Relaxed structures: amorphous Si54La40Zr6 oxide

A learned potential made each cell by melting and quenching, and DFT then relaxed it at 0 K.

A cell of the glass, with its volume free (La14O63Si19Zr2), relaxed in r2SCAN+rVV10:
98
Lattice="11.2261 0 0 0 11.2261 0 0 0 11.2261" pbc="T T T"
Si 4.761 2.939 0.163
O 10.572 1.135 0.38
Si 7.968 7.521 0.545
La 2.245 8.965 0.814
La 7.793 4.08 0.895
O 8.859 6.213 0.915
O 4.329 8.065 0.861
O 5.364 4.142 1.054
Si 2.529 1.087 1.202
O 3.813 2.067 1.182
La 7.183 10.828 1.257
Si 10.962 2.199 1.506
O 10.514 3.737 1.465
O 0.765 7.354 1.588
O 1.347 2.027 1.824
O 7.424 8.39 1.77
O 2.905 11.082 2.248
O 7.805 2.312 2.655
La 5.645 7.077 2.78
O 10.347 1.574 2.913
O 5.424 0.521 2.958
O 6.985 4.98 2.966
Si 0.482 7.422 3.226
O 8.266 10.585 3.201
La 5.528 3.073 3.339
Si 4.149 10.811 3.302
O 4.593 9.284 3.402
O 10.214 8.042 3.466
O 3.263 4.228 3.564
Si 9.035 2.234 3.723
O 0.348 5.877 3.738
O 1.553 8.491 3.832
La 0.929 3.617 4.047
La 8.964 6.018 4.07
La 10.311 10.311 4.14
O 9.613 3.628 4.337
O 4.135 6.614 4.502
O 7.136 7.284 4.515
O 3.508 11.152 4.77
O 1.137 1.264 4.893
Si 3.653 5.136 4.857
O 8.829 1.235 4.972
La 6.865 10.918 5.073
O 5.83 1.846 5.502
O 4.799 4.181 5.556
Si 2.444 0.811 5.707
La 3.356 8.615 5.666
O 2.342 5.313 5.782
O 8.637 9.184 5.896
O 3.291 2.143 6.154
O 5.631 9.185 6.183
Si 4.811 2.729 6.399
O 0.617 3.599 6.448
O 10.526 10.823 6.406
O 8.957 6.304 6.546
Zr 6.962 7.703 6.48
La 10.178 1.914 6.879
O 2.181 10.983 6.91
Si 1.42 4.862 7.035
O 5.717 6.294 7.007
Si 9.252 10.108 7.104
O 0.331 6.024 7.346
O 8.024 11.132 7.376
O 2.698 7.614 7.615
Si 9.981 5.916 7.709
O 5.229 3 7.904
O 8.047 2.542 7.967
O 9.788 4.394 8.297
O 2.43 4.596 8.295
O 9.794 9.332 8.432
O 7.524 8.007 8.475
O 4.294 0.256 8.769
La 5.329 5.274 8.81
Zr 2.451 0.125 8.94
La 6.457 0.826 8.9
O 10.495 0.975 8.947
O 1.977 2.077 8.916
Si 8.509 3.642 9.006
O 9.835 6.804 9.102
Si 2.787 7.842 9.179
Si 8.933 8.198 9.179
Si 2.292 3.502 9.539
O 4.436 7.602 9.552
O 7.447 4.642 9.67
O 2.448 9.37 9.666
O 3.815 3.566 10.213
Si 9.652 1.242 10.257
O 9.161 2.863 10.322
O 1.906 7.021 10.278
O 8.316 0.383 10.53
O 1.228 3.994 10.615
O 5.923 9.709 10.722
Si 5.334 8.225 10.8
O 8.85 8.481 10.781
O 6.03 2.047 10.961
O 6.529 7.048 11.025
O 2.151 0.258 11.13
La 0.061 5.79 11.178

A cell of the glass, with its volume free (La14O63Si19Zr2), relaxed in r2SCAN+rVV10:
98
Lattice="11.2993 0 0 0 11.2993 0 0 0 11.2993" pbc="T T T"
Si 9.229 0.338 0.04
O 3.422 9.807 0.406
O 9.048 10.066 0.364
La 1.46 11.046 0.64
O 7.351 7.176 0.661
Si 2.792 3.193 0.75
O 8.579 1.429 1.05
La 6.622 2.717 1.292
La 10.485 3.021 1.28
O 5.643 5.121 1.369
La 10.325 8.238 1.409
O 0.767 6.413 1.584
O 1.56 3.809 1.656
Si 6.355 6.526 1.732
La 2.907 7.774 1.817
O 3.898 2.606 1.908
O 8.631 4.307 1.908
O 0.958 9.335 2.17
O 5.247 7.545 2.314
Si 1.31 5.205 2.492
O 2.452 0.58 2.84
O 11.086 1.54 2.899
Si 8.592 5.418 3.046
O 9.597 6.672 2.975
O 2.703 5.65 3.128
O 7.113 6.133 3.208
Si 3.593 1.614 3.257
O 4.963 0.716 3.513
O 0.152 4.584 3.495
O 9.289 9.363 3.467
O 6.571 3.253 3.75
La 4.768 4.643 3.714
O 3.355 8.722 3.86
La 1.634 10.13 4.317
O 7.013 10.632 4.263
Si 10.71 1.342 4.439
Si 8.642 10.465 4.407
O 9.163 0.7 4.466
O 3.457 2.647 4.516
O 9.06 4.836 4.55
La 5.497 8.252 4.554
Si 5.732 0.224 4.864
Si 10.661 4.374 4.893
O 10.386 2.805 5.189
O 0.412 0.503 5.328
La 9.525 7.371 5.309
O 4.428 6.27 5.364
O 0.294 8.352 5.56
La 7.656 2.952 5.722
O 4.967 10.327 5.679
O 6.007 1.368 5.936
O 8.908 9.744 5.905
O 7.275 7.312 6.048
O 11.17 5.258 6.097
O 6.709 4.767 6.725
Si 3.835 6.668 6.816
O 2.285 7.146 6.752
Si 1.15 8.244 6.903
La 3.542 2.925 7.098
O 1.678 9.791 7.093
O 4.641 8.085 7.177
O 8.982 0.538 7.303
Si 7.338 6.176 7.252
O 8.972 5.992 7.443
Si 8.658 10.259 7.424
O 3.626 0.21 7.709
O 3.883 5.406 7.802
Zr 5.07 9.934 7.752
O 7.128 9.963 7.853
O 1.53 3.233 8.141
O 0.282 7.769 8.22
Si 2.341 10.691 8.298
O 7.403 2.268 8.381
La 10.812 5.192 8.537
O 9.608 9.437 8.488
Si 8.823 1.519 8.599
O 10.065 2.524 8.582
O 6.756 6.745 8.678
O 4.942 3.007 8.772
O 1.349 0.281 9.145
O 3.119 9.468 9.092
Si 10.732 8.566 9.414
Zr 0.657 2.237 9.562
Si 6.265 2.544 9.583
O 8.636 0.498 9.823
O 5.455 9.527 9.822
La 5.031 5.384 9.934
O 9.851 7.414 10.138
La 7.599 8.492 10.094
O 6.803 3.845 10.421
Si 4.018 9.037 10.434
O 11.249 3.896 10.463
O 0.326 9.298 10.503
O 6.025 1.422 10.69
O 4.017 7.466 10.755
O 3.455 4.282 11.144
O 10.769 0.957 11.165
O 2.047 2.005 11.229

A cell of the glass, with its volume free (La14O63Si19Zr2), relaxed in r2SCAN+rVV10:
98
Lattice="11.0909 0 0 0 11.0909 0 0 0 11.0909" pbc="T T T"
O 9.783 3.38 0.034
Si 9.864 5.049 0.069
La 6.382 9.306 0.203
La 2.959 4.67 0.283
O 8.33 5.616 0.311
O 1.671 7.338 0.322
O 8.01 0.461 0.795
O 4.425 2.116 0.778
O 1.128 3.128 0.996
La 10.494 8.452 1.291
O 10.704 5.537 1.35
O 6.398 6.995 1.411
O 4.934 10.708 1.567
Si 7.832 6.216 1.79
Si 2.265 7.334 1.814
O 3.909 7.652 1.796
La 7.587 2.895 1.868
Si 4.6 1.121 2.06
Si 8.352 10.861 2.255
O 2.066 5.816 2.411
Si 5.145 6.665 2.432
O 7.309 9.618 2.423
O 8.805 7.298 2.468
O 4.558 5.207 2.595
O 9.858 10.26 2.6
O 3.131 0.902 2.748
O 7.503 4.957 2.706
Zr 0.413 4.286 2.79
O 1.539 8.444 2.752
O 9.965 3.118 2.942
O 5.658 1.812 3.046
O 8.176 0.995 3.353
La 4.396 9.572 3.711
O 5.449 7.444 3.836
O 1.864 3.053 3.863
Si 2.366 1.516 4.044
O 1.168 0.498 4.4
O 0.306 5.363 4.495
La 10.177 1.527 4.62
La 3.271 5.478 4.685
La 7.764 8.388 4.704
La 0.753 9.189 4.952
O 6.116 10.102 4.971
O 3.567 1.37 5.16
La 6.641 1.199 5.29
O 10.206 7.54 5.369
O 5.324 5.002 5.639
O 3.049 9.756 5.632
O 8.421 2.742 5.655
O 8.866 10.57 5.728
Si 10.628 6.024 5.774
O 2.378 7.4 5.821
O 9.201 5.265 6.2
O 10.885 3.285 6.483
Si 9.301 3.652 6.671
Si 3.14 8.55 6.741
Si 3.663 1.593 6.766
O 4.951 2.612 6.786
Si 4.859 4.251 6.947
O 7.193 7.726 6.902
O 3.22 4.467 6.956
O 11.063 9.934 7.049
O 0.506 5.775 7.087
O 4.608 7.961 7.102
Si 9.618 10.67 7.16
O 2.252 1.967 7.405
O 4.314 0.296 7.518
O 9.991 1.085 7.61
O 6.921 0.925 7.75
Zr 1.385 3.949 7.839
Si 5.999 8.112 7.925
O 2.362 8.955 8.099
O 8.727 3.656 8.176
O 5.777 4.566 8.279
Si 5.7 0.108 8.352
O 9.676 7.722 8.447
O 6.012 9.641 8.543
La 8.132 6.005 8.553
O 8.849 10.184 8.573
La 1.112 0.162 8.875
La 0.995 7.221 8.993
O 2.086 5.172 9.31
O 6.264 7.321 9.304
O 0.753 2.848 9.439
Si 9.493 8.956 9.445
La 8.542 1.628 9.482
O 4.3 2.863 9.52
Si 5.594 3.911 9.799
O 10.332 5.613 9.768
O 5.475 0.526 9.942
O 10.982 9.272 10.057
O 2.835 0.678 10.243
Si 4.18 1.469 10.379
O 6.886 3.138 10.374
O 10.758 1.008 10.738
O 5.055 5.015 10.803
O 8.586 8.684 10.767
Si 0.163 2.522 10.924

A cell of the glass, with its volume free (La14O63Si19Zr2), relaxed in r2SCAN+rVV10:
98
Lattice="11.1142 0 0 0 11.1142 0 0 0 11.1142" pbc="T T T"
La 6.512 3.266 0.108
Si 2.823 8.862 0.153
Zr 10.12 3.247 0.292
O 5.48 5.606 0.305
O 4.149 7.963 0.268
O 1.233 2.484 0.503
O 10.517 10.409 0.597
La 8.206 10.825 0.644
O 7.474 7.398 0.738
O 3.217 10.425 0.709
O 8.648 4.894 0.789
O 8.549 2.226 1.1
La 1.074 6.093 1.083
O 1.627 8.367 1.14
O 10.023 7.081 1.426
O 5.855 9.942 1.389
Si 8.549 6.409 1.478
Si 4.514 10.767 1.692
O 4.673 1.233 1.989
Si 1.438 3.038 2.063
O 10.951 3.553 2.221
O 2.307 4.385 2.258
La 5.572 7.53 2.293
O 6.382 3.622 2.387
La 10.843 9.096 2.537
O 7.974 6.256 3.025
O 8.541 9.872 3.005
O 10.249 0.687 3.108
O 1.986 1.861 3.056
O 3.917 10.343 3.231
La 8.672 3.257 3.294
O 3.34 7.755 3.353
O 0.769 6.557 3.506
Si 5.613 4.217 3.645
O 5 5.683 3.564
Si 8.878 0.116 3.812
O 7.777 1.256 3.842
Zr 3.938 1.405 3.979
Si 2.957 9.182 3.979
O 1.476 9.797 4.026
O 4.363 3.339 4.206
La 2.764 5.481 4.52
O 6.81 4.255 4.817
O 10.013 7.998 4.815
La 0.515 1.2 4.872
Si 0.029 6.854 4.904
O 6.08 8.234 4.878
O 5.444 0.858 5.111
O 1.227 3.807 5.228
O 9.94 2.915 5.338
La 8 6.93 5.303
O 10.237 5.531 5.38
O 9.541 11 5.354
O 3.557 9.128 5.522
O 2.809 1.174 5.817
Si 10.905 4.083 5.912
O 1.195 7.073 6.006
Si 4.923 8.368 5.981
O 4.492 6.835 6.399
Si 6.252 0.986 6.477
Si 6.81 3.991 6.451
O 7.355 10.914 6.638
O 6.97 2.42 6.714
O 7.964 4.968 6.947
Si 8.942 11.026 6.86
O 5.373 4.452 7.009
O 0.904 10.965 6.966
Si 2.334 0.588 7.273
O 2.874 5.082 7.391
O 5.365 9.085 7.386
O 11.015 4.204 7.533
Si 4.362 5.615 7.482
La 1.2 8.725 7.639
O 9.573 9.711 7.572
O 5.255 0.737 7.729
O 9.267 1.237 7.731
O 3.197 10.42 7.832
O 8.047 7.493 8.025
Si 4.78 10.393 8.243
O 2.117 1.571 8.531
La 9.472 5.475 8.725
Si 9.084 8.588 8.671
O 10.479 7.76 8.897
O 4.792 6.175 8.962
La 1.863 3.812 9.069
Si 8.846 1.804 9.206
O 8.583 3.407 9.523
O 5.158 10.066 9.733
O 2.08 9.137 9.842
O 7.586 1.088 9.891
La 6.181 8.047 9.938
O 8.316 9.288 9.892
O 10.277 1.651 10.043
O 4.427 3.717 9.967
O 11.078 4.745 10.381
Si 4.306 5.288 10.366
O 2.727 5.6 10.528
La 1.054 0.248 10.629

A cell of the glass, with its volume free (La14O63Si19Zr2), relaxed in r2SCAN+rVV10:
98
Lattice="11.1187 0 0 0 11.1187 0 0 0 11.1187" pbc="T T T"
O 0.933 5.424 0.044
O 2.901 9.312 0.021
O 8.9 0.999 0.07
O 9.886 3.599 0.206
O 6.201 5.919 0.347
La 5.618 1.99 0.511
O 8.025 8.838 0.486
O 10.871 9.85 0.514
O 9.557 6.77 0.826
O 0.069 1.723 1.223
O 3.149 6.993 1.297
La 0.717 7.465 1.257
Si 3.678 8.529 1.273
O 5.288 8.582 1.284
Zr 0.614 3.768 1.383
O 6.852 0.167 1.586
Si 8.281 0.849 1.599
O 4.402 3.977 1.636
Si 8.7 7.914 1.621
Si 10.582 10.215 2.045
O 7.925 2.376 2.101
O 9.41 0.16 2.536
O 9.889 8.759 2.534
O 4.465 1.567 2.559
La 5.89 6.249 2.637
O 3.269 9.292 2.623
O 2.092 2.894 2.672
O 0.845 5.318 2.674
Si 3.719 2.99 2.759
O 7.862 7.372 2.875
O 0.778 10.513 2.889
O 10.139 3.313 3.178
La 5.304 10.452 3.24
Si 8.529 3.257 3.377
O 7.572 4.549 3.542
O 0.754 7.463 3.844
La 0.483 1.524 4.023
Si 0.911 5.872 4.196
O 4.083 3.617 4.252
O 5.755 8.526 4.442
La 2.032 9.278 4.561
O 8.188 2.347 4.748
O 2.373 5.588 4.896
O 3.659 10.948 4.863
La 9.711 7.872 5.011
O 10.833 5.567 5.232
O 5.247 6.132 5.154
Si 2.949 4.106 5.318
O 10.923 10.225 5.342
O 1.675 3.138 5.459
Si 5.195 7.667 5.691
O 10.51 1.905 5.999
La 6.827 4.516 5.966
Si 8.914 2.009 6.215
O 3.761 8.317 6.18
O 8.284 6.512 6.372
O 6.002 10.551 6.617
O 8.312 0.638 6.787
O 3.656 4.138 6.805
O 0.252 8.235 6.836
O 8.241 9.066 6.802
Zr 4.014 10.745 6.798
Si 0.278 9.904 6.878
O 1.916 10.192 6.923
O 8.813 3.397 7.063
La 11.098 4.027 7.092
O 6.037 7.71 7.137
O 6.187 2.712 7.284
Si 7.456 10.5 7.317
O 3.829 1.464 7.355
Si 7.642 7.589 7.377
Si 3.534 2.921 7.888
O 10.66 10.504 8.145
La 2.47 7.883 8.208
O 6.562 5.015 8.439
O 1.992 2.804 8.463
Si 6.184 3.461 8.683
O 1.762 5.638 8.651
O 3.863 9.903 8.803
O 7.413 10.275 8.913
O 10.297 5.301 9.037
O 7.977 7.471 8.959
O 4.52 3.326 9.178
Si 0.512 5.953 9.648
O 4.174 7.211 9.608
O 11.06 1.869 9.716
La 9.637 9.316 9.719
Si 1.57 2.046 9.874
O 0.475 7.585 9.869
O 2.254 0.584 9.994
O 6.981 3.028 10.024
La 6.028 8.612 10.134
Si 3.41 10.597 10.213
La 8.191 5.251 10.31
La 3.834 5.342 10.702
O 4.743 0.047 10.879
O 2.026 3.073 11.032
Si 10.182 2.013 11.095

A cell of the glass, with its volume free (La14O65Si19Zr3), relaxed in r2SCAN+rVV10:
101
Lattice="11.2404 0 0 0 11.2404 0 0 0 11.2404" pbc="T T T"
O 6.765 7.859 0.027
Si 9.541 0.706 0.249
O 10.403 6.241 0.185
O 3.8 2.861 0.548
O 1.996 8.024 0.635
O 5.107 5.085 0.892
La 10.951 8.651 1.012
Si 5.831 0.268 1.149
O 10.001 10.72 1.196
O 6.243 1.806 1.328
O 8.328 5.156 1.364
O 6.935 10.346 1.379
O 9.22 1.77 1.482
Zr 7.812 3.127 1.484
Si 9.801 5.74 1.683
O 1.1 2.484 1.915
La 3.287 6.637 1.877
O 4.464 0.062 2.027
O 4.507 8.622 2.14
O 10.857 4.68 2.269
La 6.863 8.106 2.496
O 9.615 7.068 2.559
Si 0.932 3.811 2.779
O 2.32 4.681 2.802
La 4.615 3.339 2.862
Si 4.14 9.97 2.934
O 6.929 3.475 3.29
La 9.51 0.038 3.44
O 0.039 9.349 3.375
O 2.637 10.017 3.519
O 5.078 5.834 3.555
O 8.409 9.328 3.58
O 1.97 7.446 3.799
Si 1.472 8.969 4.044
O 5.356 9.995 4.05
O 9.681 2.24 4.255
O 7.289 0.711 4.376
O 0.652 3.683 4.432
O 4.744 1.179 4.8
O 6.907 7.369 4.808
Si 5.927 0.027 4.881
Si 5.701 6.277 4.983
La 9.426 8.028 5.022
O 3.853 3.591 5.106
Si 10.839 2.735 5.265
La 7.675 2.852 5.488
La 2.36 5.551 5.574
O 1.083 9.173 5.629
O 0.479 1.459 5.787
O 6.471 5.066 5.862
O 4.499 6.802 5.939
Si 4.252 2.283 5.971
O 0.191 5.965 6.34
O 3.555 9.622 6.428
O 8.968 10.144 6.364
O 6.262 10.67 6.379
O 10.016 3.346 6.509
O 8.819 5.887 6.527
O 2.942 1.731 6.702
O 5.579 2.42 6.864
Si 2.048 9.589 6.89
Si 1.446 1.349 7.114
Si 7.374 5.44 7.195
Si 7.726 10.801 7.166
Si 10.236 6.252 7.338
O 10.047 7.841 7.505
La 5.142 8.436 7.524
O 1.394 10.997 7.474
O 8.067 1.104 7.583
O 2.693 5.212 7.825
O 7.643 4.051 7.981
O 6.77 6.583 8.15
O 1.656 8.632 8.126
O 0.847 2.145 8.361
O 7.313 9.886 8.491
La 10.473 9.763 8.563
La 9.821 2.848 8.813
O 10.08 5.513 8.829
La 6.259 2.144 9.117
Si 2.667 5.919 9.234
O 4.158 9.815 9.196
O 3.973 1.402 9.273
O 3.631 7.213 9.438
O 5.265 4.153 9.744
O 1.127 6.435 9.669
Si 4.038 11.227 9.984
Si 11.127 5.511 10.135
Zr 2.38 8.907 10.105
O 0.542 9.589 10.319
O 0.099 3.964 10.414
La 7.024 5.68 10.389
O 9.218 8.907 10.428
O 10.667 1.217 10.461
O 8.241 0.395 10.561
O 2.903 4.932 10.564
Zr 7.457 9.636 10.56
O 7.807 3.379 10.682
O 5.509 0.008 10.784
La 1.664 2.078 10.875
O 2.737 10.942 10.899
Si 4.291 4.186 11.025
